Relaxed structures: Ti2OF5

In Ti2OF5, one O atom in 4 was replaced by N or S. All runs used one cell of 32 atoms, in which the atoms and the lattice relaxed.

Ti2OF5 (Imm2), spin-polarized, relaxed in PBEsol:
{"group": "Imm2", "cell": {"a": 5.493, "b": 7.581, "c": 5.493}, "sites": [["F", "2b", 0, 0.5, 0.9985], ["F", "8e", 0.25, 0.2505, 0.2494], ["O", "2a", 0, 0, 0.0003], ["Ti", "4d", 0, 0.2363, 0.9995]]}

N substituting for O in Ti2OF5 (Imm2), 1 in 4, spin-polarized, relaxed in PBEsol:
{"group": "Fmm2", "cell": {"a": 10.981, "b": 15.2, "c": 10.981}, "sites": [["F", "8c", 0, 0.2464, 0.0007], ["F", "8d", 0.25, 0, 0.2506], ["F", "16e", 0.1252, 0.1268, 0.6255], ["F", "16e", 0.1252, 0.1272, 0.3751], ["F", "16e", 0.1254, 0.1244, 0.8749], ["F", "16e", 0.1254, 0.124, 0.1257], ["N", "4a", 0, 0, 0.4998], ["O", "4a", 0, 0, 0], ["O", "8b", 0.25, 0.25, 0.2499], ["Ti", "8c", 0, 0.1157, 0.5002], ["Ti", "8c", 0, 0.1182, 0.0003], ["Ti", "16e", 0.25, 0.1321, 0.2503]]}

N substituting for O in Ti2OF5 (Imm2), 1 in 4, spin-polarized, relaxed in r2SCAN:
{"group": "Fmm2", "cell": {"a": 11.008, "b": 15.22, "c": 11.008}, "sites": [["F", "8c", 0, 0.2465, 0.0006], ["F", "8d", 0.25, 0, 0.2506], ["F", "16e", 0.1249, 0.1271, 0.6252], ["F", "16e", 0.1249, 0.1274, 0.3754], ["F", "16e", 0.1261, 0.1243, 0.8742], ["F", "16e", 0.1261, 0.124, 0.1264], ["N", "4a", 0, 0, 0.5], ["O", "4a", 0, 0, 0], ["O", "8b", 0.25, 0.25, 0.25], ["Ti", "8c", 0, 0.1153, 0.5003], ["Ti", "8c", 0, 0.1182, 0.0003], ["Ti", "16e", 0.25, 0.1323, 0.7503]]}

S substituting for O in Ti2OF5 (Imm2), 1 in 4, spin-polarized, relaxed in PBEsol:
{"group": "Fmm2", "cell": {"a": 10.985, "b": 15.678, "c": 10.985}, "sites": [["F", "8c", 0, 0.2387, 0.9986], ["F", "8d", 0.2499, 0, 0.749], ["F", "16e", 0.1254, 0.1378, 0.3742], ["F", "16e", 0.1255, 0.1231, 0.1251], ["F", "16e", 0.1255, 0.1224, 0.8741], ["F", "16e", 0.1256, 0.1391, 0.6251], ["O", "4a", 0, 0, 0.0003], ["O", "8b", 0.25, 0.25, 0.2506], ["S", "4a", 0, 0, 0.502], ["Ti", "8c", 0, 0.1135, 0.9997], ["Ti", "8c", 0, 0.1376, 0.4998], ["Ti", "16e", 0.25, 0.1345, 0.2497]]}

S substituting for O in Ti2OF5 (Imm2), 1 in 4, spin-polarized, relaxed in r2SCAN:
{"group": "Fmm2", "cell": {"a": 11.017, "b": 15.713, "c": 11.017}, "sites": [["F", "8c", 0, 0.2377, 0.0002], ["F", "8d", 0.2499, 0, 0.75], ["F", "16e", 0.1256, 0.1391, 0.6253], ["F", "16e", 0.1256, 0.1394, 0.3741], ["F", "16e", 0.1266, 0.1224, 0.1264], ["F", "16e", 0.1266, 0.1229, 0.8731], ["O", "4a", 0, 0, 0.9991], ["O", "8b", 0.25, 0.25, 0.2494], ["S", "4a", 0, 0, 0.4994], ["Ti", "8c", 0, 0.1136, 0.9997], ["Ti", "8c", 0, 0.1372, 0.4997], ["Ti", "16e", 0.25, 0.1348, 0.7497]]}
